Relaxed structures: Co4N

In Co4N, every Co atom was replaced by Cu or Ir. Each began in the structure of Co4N, and the atoms and the lattice relaxed within its symmetry.

Co4N (Pm-3m), spin-polarized, relaxed in LDA (Quantum ESPRESSO):
{"group": "Pm-3m", "cell": {"a": 3.629}, "sites": [["Co", "1a", 0, 0, 0], ["Co", "3c", 0, 0.5, 0.5], ["N", "1b", 0.5, 0.5, 0.5]]}

Co4N (Pm-3m), spin-polarized, relaxed in TM (VASP):
{"group": "Pm-3m", "cell": {"a": 3.691}, "sites": [["Co", "1a", 0, 0, 0], ["Co", "3c", 0, 0.5, 0.5], ["N", "1b", 0.5, 0.5, 0.5]]}

Co4N (Pm-3m), spin-polarized, relaxed in revTPSS (VASP):
{"group": "Pm-3m", "cell": {"a": 3.684}, "sites": [["Co", "1a", 0, 0, 0], ["Co", "3c", 0, 0.5, 0.5], ["N", "1b", 0.5, 0.5, 0.5]]}

Cu4N (Pm-3m), relaxed in PBEsol (VASP):
{"group": "Pm-3m", "cell": {"a": 3.806}, "sites": [["Cu", "1a", 0, 0, 0], ["Cu", "3c", 0, 0.5, 0.5], ["N", "1b", 0.5, 0.5, 0.5]]}

Cu4N (Pm-3m), relaxed in LDA (Quantum ESPRESSO):
{"group": "Pm-3m", "cell": {"a": 3.754}, "sites": [["Cu", "1a", 0, 0, 0], ["Cu", "3c", 0, 0.5, 0.5], ["N", "1b", 0.5, 0.5, 0.5]]}

Cu4N (Pm-3m), relaxed in TM (VASP):
{"group": "Pm-3m", "cell": {"a": 3.805}, "sites": [["Cu", "1a", 0, 0, 0], ["Cu", "3c", 0, 0.5, 0.5], ["N", "1b", 0.5, 0.5, 0.5]]}

Cu4N (Pm-3m), relaxed in revTPSS (VASP):
{"group": "Pm-3m", "cell": {"a": 3.822}, "sites": [["Cu", "1a", 0, 0, 0], ["Cu", "3c", 0, 0.5, 0.5], ["N", "1b", 0.5, 0.5, 0.5]]}

Ir4N (Pm-3m), unstable to distortion according to a learned potential, relaxed in r2SCAN (VASP):
{"group": "Pm-3m", "cell": {"a": 4.055}, "sites": [["Ir", "1a", 0, 0, 0], ["Ir", "3c", 0, 0.5, 0.5], ["N", "1b", 0.5, 0.5, 0.5]]}

Ir4N (Pm-3m), unstable to distortion according to a learned potential, relaxed in PBEsol (VASP):
{"group": "Pm-3m", "cell": {"a": 4.03}, "sites": [["Ir", "1a", 0, 0, 0], ["Ir", "3c", 0, 0.5, 0.5], ["N", "1b", 0.5, 0.5, 0.5]]}

Ir4N (Pm-3m), unstable to distortion according to a learned potential, relaxed in LDA (Quantum ESPRESSO):
{"group": "Pm-3m", "cell": {"a": 4.002}, "sites": [["Ir", "1a", 0, 0, 0], ["Ir", "3c", 0, 0.5, 0.5], ["N", "1b", 0.5, 0.5, 0.5]]}

Ir4N (Pm-3m), unstable to distortion according to a learned potential, relaxed in TM (VASP):
{"group": "Pm-3m", "cell": {"a": 4.035}, "sites": [["Ir", "1a", 0, 0, 0], ["Ir", "3c", 0, 0.5, 0.5], ["N", "1b", 0.5, 0.5, 0.5]]}

Ir4N (Pm-3m), unstable to distortion according to a learned potential, relaxed in revTPSS (VASP):
{"group": "Pm-3m", "cell": {"a": 4.033}, "sites": [["Ir", "1a", 0, 0, 0], ["Ir", "3c", 0, 0.5, 0.5], ["N", "1b", 0.5, 0.5, 0.5]]}

Cu4N (Pm-3m), held on the lattice of Co4N, relaxed in r2SCAN (VASP):
{"group": "Pm-3m", "cell": {"a": 3.708}, "sites": [["Cu", "1a", 0, 0, 0], ["Cu", "3c", 0, 0.5, 0.5], ["N", "1b", 0.5, 0.5, 0.5]]}

Cu4N (Pm-3m), held on the lattice of Co4N, relaxed in PBEsol (VASP):
{"group": "Pm-3m", "cell": {"a": 3.669}, "sites": [["Cu", "1a", 0, 0, 0], ["Cu", "3c", 0, 0.5, 0.5], ["N", "1b", 0.5, 0.5, 0.5]]}

Cu4N (Pm-3m), held on the lattice of Co4N, relaxed in LDA (Quantum ESPRESSO):
{"group": "Pm-3m", "cell": {"a": 3.629}, "sites": [["Cu", "1a", 0, 0, 0], ["Cu", "3c", 0, 0.5, 0.5], ["N", "1b", 0.5, 0.5, 0.5]]}

Cu4N (Pm-3m), held on the lattice of Co4N, relaxed in TM (VASP):
{"group": "Pm-3m", "cell": {"a": 3.691}, "sites": [["Cu", "1a", 0, 0, 0], ["Cu", "3c", 0, 0.5, 0.5], ["N", "1b", 0.5, 0.5, 0.5]]}

Cu4N (Pm-3m), held on the lattice of Co4N, relaxed in revTPSS (VASP):
{"group": "Pm-3m", "cell": {"a": 3.684}, "sites": [["Cu", "1a", 0, 0, 0], ["Cu", "3c", 0, 0.5, 0.5], ["N", "1b", 0.5, 0.5, 0.5]]}
